Relaxed structures from a DFT study of Mn substituting for Ti at the coherent interface of C54 TiSi2(001) with O-terminated α-quartz SiO2(0001)

They can include metastable forms and reference structures, such as a clean host or a free molecule. Learned potentials proposed many of the starting structures, and made any amorphous part.

A slab (MnO36Si53Ti18, net moment 1.2 μB), relaxed in r2SCAN with the first 18 atoms held:
108
Lattice="7.1153 4.1324 0 -7.1577 4.1324 0 0 0 37.04" pbc="T T F"
Si -4.676 4.954 15.169
Si 0.068 4.98 15.175
Si 4.831 4.99 15.181
O -5.15 3.595 15.866
O -0.385 3.609 15.864
O 4.371 3.619 15.863
O 2.377 1.972 16.343
O -2.396 1.996 16.363
O -0.05 6.122 16.351
Ti -0.74 3.095 17.642
Ti 4.021 3.1 17.641
Ti 1.616 7.224 17.646
Si -3.191 1.908 17.869
Si 1.578 1.91 17.852
Si -0.834 6.043 17.862
Si -0.539 0.388 18.054
Si -2.941 4.523 18.057
Si 1.821 4.516 18.051
O -0.459 1.627 6.485
O -2.863 5.77 6.492
O 1.91 5.768 6.486
O -0.68 2.888 7.469
O 4.08 2.897 7.478
O 1.688 7.028 7.471
Si -0.054 1.504 8.045
Si 2.309 5.642 8.047
Si -2.456 5.642 8.05
O 1.453 1.464 8.557
O -0.946 5.594 8.556
O 3.815 5.598 8.565
O -0.905 0.633 9.107
O -3.308 4.774 9.113
O 1.453 4.773 9.105
Si -4.785 4.985 9.725
Si -0.023 4.981 9.721
Si 4.737 4.978 9.727
O -5.322 3.573 10.293
O -0.554 3.565 10.285
O 4.2 3.567 10.295
O -2.347 1.848 10.999
O 2.395 1.858 10.995
O 0.001 5.983 10.993
Si -1.417 3.039 11.551
Si 3.329 3.042 11.558
Si 0.927 7.174 11.555
O 0.027 0.054 12.185
O -2.357 4.19 12.173
O 2.397 4.195 12.187
O -0.422 2.547 12.727
O 4.317 2.539 12.734
O 1.921 6.68 12.73
Si 0.103 1.163 13.361
Si -2.299 5.29 13.355
Si 2.457 5.301 13.365
O 1.61 1.321 13.903
O -0.797 5.473 13.904
O 3.959 5.485 13.915
O -3.164 4.827 14.639
O 1.583 4.857 14.648
O -0.771 0.734 14.65
Ti -4.343 5.245 20.007
Ti 0.414 5.243 20.005
Ti 5.174 5.245 20.006
Si -4.336 2.506 20.061
Si 0.426 2.505 20.055
Si -1.961 3.817 20.086
Si 2.795 3.82 20.089
Si -1.977 6.645 20.06
Si 0.396 7.95 20.087
Ti 0.441 1.107 22.202
Si -1.913 2.488 22.198
Si 2.846 2.49 22.203
Si -4.371 3.848 22.182
Si 0.388 3.849 22.174
Si 5.145 3.855 22.178
Ti -1.967 5.243 22.201
Ti 2.793 5.241 22.208
Si 0.45 6.621 22.201
Si -0.798 1.76 24.321
Ti -3.143 3.181 24.331
Ti 1.604 3.164 24.323
Si -5.491 4.559 24.339
Si -0.732 4.587 24.308
Si 4.02 4.564 24.333
Si -3.194 5.907 24.333
Si 1.564 5.912 24.348
Ti -0.79 7.299 24.32
Ti -0.8 3.205 26.409
Si -0.665 0.404 26.455
Si 1.603 1.778 26.464
Ti 4.002 3.162 26.471
Si 1.653 4.543 26.466
Si -3.15 4.561 26.513
Si -0.808 5.922 26.471
Si 3.932 5.916 26.464
Ti 1.623 7.295 26.518
Mn -1.89 1.114 28.376
Si 0.295 2.432 28.419
Si 2.834 3.911 28.599
Si -1.962 4.125 28.624
Ti 0.451 5.157 28.619
Si -1.831 6.704 28.648
Ti -4.392 5.319 28.657
Si 2.808 6.42 28.676
Si 0.436 7.862 28.687
Si -2.665 2.623 30.288
Si 1.475 3.026 30.332
Ti -0.443 1.164 30.405

A slab (MnO36Si53Ti18, net moment 3.4 μB), relaxed in r2SCAN with the first 18 atoms held:
108
Lattice="7.1153 4.1324 0 -7.1577 4.1324 0 0 0 37.04" pbc="T T F"
Si -4.676 4.954 15.169
Si 0.068 4.98 15.175
Si 4.831 4.99 15.181
O -5.15 3.595 15.866
O -0.385 3.609 15.864
O 4.371 3.619 15.863
O 2.377 1.972 16.343
O -2.396 1.996 16.363
O -0.05 6.122 16.351
Ti -0.74 3.095 17.642
Ti 4.021 3.1 17.641
Ti 1.616 7.224 17.646
Si -3.191 1.908 17.869
Si 1.578 1.91 17.852
Si -0.834 6.043 17.862
Si -0.539 0.388 18.054
Si -2.941 4.523 18.057
Si 1.821 4.516 18.051
O -0.458 1.626 6.485
O -2.864 5.767 6.491
O 1.908 5.77 6.487
O -0.681 2.888 7.468
O 4.079 2.896 7.476
O 1.687 7.029 7.473
Si -0.055 1.504 8.045
Si -2.457 5.64 8.049
Si 2.308 5.642 8.047
O 1.453 1.466 8.558
O -0.947 5.593 8.556
O 3.815 5.596 8.563
O -0.905 0.632 9.106
O -3.308 4.773 9.112
O 1.453 4.773 9.105
Si -4.786 4.985 9.725
Si -0.024 4.98 9.72
Si 4.736 4.978 9.726
O -5.323 3.573 10.292
O -0.554 3.565 10.284
O 4.199 3.566 10.294
O -2.348 1.848 10.998
O 2.395 1.857 10.996
O 0 5.983 10.993
Si -1.418 3.038 11.551
Si 3.329 3.042 11.558
Si 0.926 7.174 11.555
O 0.027 0.054 12.186
O -2.357 4.189 12.173
O 2.397 4.194 12.187
O -0.422 2.546 12.726
O 4.318 2.539 12.734
O 1.922 6.679 12.729
Si 0.103 1.162 13.361
Si -2.299 5.29 13.355
Si 2.457 5.301 13.364
O 1.61 1.321 13.904
O -0.797 5.472 13.904
O 3.959 5.484 13.915
O -3.164 4.827 14.638
O 1.584 4.858 14.648
O -0.771 0.734 14.65
Ti -4.343 5.244 20.009
Ti 0.413 5.241 20
Ti 5.172 5.244 20.008
Si -4.337 2.508 20.064
Si 0.424 2.503 20.055
Si -1.964 3.817 20.089
Si 2.793 3.817 20.09
Si -1.977 6.642 20.06
Si 0.396 7.951 20.084
Ti 0.44 1.105 22.204
Si -1.916 2.487 22.202
Si 2.849 2.49 22.208
Si -4.373 3.849 22.188
Si 0.394 3.847 22.17
Si 5.136 3.855 22.179
Ti -1.972 5.244 22.205
Ti 2.794 5.24 22.208
Si 0.444 6.618 22.19
Si -0.802 1.75 24.32
Ti -3.145 3.18 24.337
Ti 1.602 3.156 24.326
Si -5.492 4.567 24.349
Si -0.73 4.569 24.297
Si 4.016 4.563 24.347
Si 1.56 5.923 24.331
Ti -0.787 7.307 24.305
Si -3.199 5.912 24.361
Ti -0.796 3.182 26.413
Si 1.655 4.562 26.418
Si -0.838 5.905 26.402
Si -0.686 0.399 26.453
Si 1.61 1.792 26.52
Ti 3.99 3.177 26.524
Si -3.123 4.559 26.538
Si 3.929 5.929 26.469
Ti 1.61 7.3 26.523
Mn 0.432 5.262 28.336
Ti -1.908 1.146 28.532
Si 0.345 2.561 28.511
Si 2.699 3.992 28.622
Si -1.834 4.08 28.63
Si -1.75 6.587 28.592
Ti -4.364 5.229 28.716
Si 2.781 6.486 28.695
Si 0.37 7.913 28.741
Si -2.766 2.867 30.402
Si 1.655 2.93 30.449
Ti -0.255 1.325 30.549

A slab (MnO36Si53Ti18, net moment 1.9 μB), relaxed in r2SCAN with the first 18 atoms held:
108
Lattice="7.1153 4.1324 0 -7.1577 4.1324 0 0 0 37.04" pbc="T T F"
Si -4.676 4.954 15.169
Si 0.068 4.98 15.175
Si 4.831 4.99 15.181
O -5.15 3.595 15.866
O -0.385 3.609 15.864
O 4.371 3.619 15.863
O 2.377 1.972 16.343
O -2.396 1.996 16.363
O -0.05 6.122 16.351
Ti -0.74 3.095 17.642
Ti 4.021 3.1 17.641
Ti 1.616 7.224 17.646
Si -3.191 1.908 17.869
Si 1.578 1.91 17.852
Si -0.834 6.043 17.862
Si -0.539 0.388 18.054
Si -2.941 4.523 18.057
Si 1.821 4.516 18.051
O -0.459 1.628 6.487
O -2.864 5.769 6.492
O 1.909 5.77 6.487
O -0.681 2.889 7.471
O 4.079 2.897 7.478
O 1.686 7.029 7.473
Si -0.055 1.504 8.046
Si 2.308 5.642 8.048
Si -2.456 5.642 8.051
O 1.453 1.465 8.558
O -0.947 5.595 8.557
O 3.814 5.598 8.564
O -0.905 0.633 9.107
O -3.308 4.774 9.114
O 1.453 4.773 9.105
Si -4.786 4.985 9.726
Si -0.023 4.981 9.721
Si 4.736 4.978 9.727
O -5.322 3.573 10.293
O -0.554 3.565 10.285
O 4.198 3.567 10.295
O -2.348 1.848 10.999
O 2.394 1.858 10.996
O 0.001 5.983 10.994
Si -1.418 3.039 11.552
Si 3.328 3.042 11.558
Si 0.926 7.174 11.556
O 0.027 0.054 12.187
O -2.357 4.19 12.173
O 2.397 4.194 12.188
O -0.422 2.546 12.727
O 4.317 2.539 12.734
O 1.922 6.68 12.73
Si 0.103 1.163 13.361
Si -2.299 5.29 13.355
Si 2.457 5.301 13.365
O 1.61 1.321 13.904
O -0.797 5.473 13.904
O 3.959 5.485 13.915
O -3.164 4.827 14.639
O 1.584 4.858 14.649
O -0.771 0.734 14.651
Ti -4.343 5.243 20.009
Ti 0.413 5.241 20
Ti 5.172 5.243 20.008
Si -4.337 2.507 20.064
Si 0.424 2.502 20.056
Si -1.964 3.816 20.089
Si 2.792 3.816 20.09
Si -1.978 6.641 20.06
Si 0.396 7.95 20.084
Ti 0.441 1.104 22.205
Si -1.916 2.486 22.202
Si 2.849 2.488 22.208
Si -4.374 3.848 22.189
Si 0.394 3.846 22.17
Si 5.137 3.853 22.179
Ti -1.972 5.243 22.205
Ti 2.794 5.239 22.21
Si 0.444 6.617 22.189
Si -0.801 1.75 24.319
Ti -3.144 3.18 24.338
Ti 1.602 3.154 24.326
Si -0.729 4.568 24.297
Si 4.017 4.56 24.348
Si 1.557 5.923 24.334
Ti -0.788 7.304 24.304
Si -5.492 4.565 24.351
Si -3.2 5.909 24.361
Si -0.688 0.397 26.447
Ti -0.798 3.181 26.413
Si 1.654 4.558 26.418
Si -0.838 5.905 26.402
Si 1.609 1.793 26.52
Ti 3.988 3.174 26.528
Si -3.126 4.556 26.538
Si 3.928 5.926 26.468
Ti 1.611 7.296 26.532
Mn 0.432 5.263 28.341
Ti -1.906 1.141 28.526
Si 0.349 2.563 28.51
Si 2.695 3.993 28.624
Si -1.843 4.079 28.63
Si -1.745 6.59 28.598
Ti -4.362 5.236 28.712
Si 2.802 6.482 28.699
Si 0.364 7.93 28.735
Si -2.748 2.856 30.413
Ti -0.283 1.351 30.55
Si 1.66 2.919 30.451
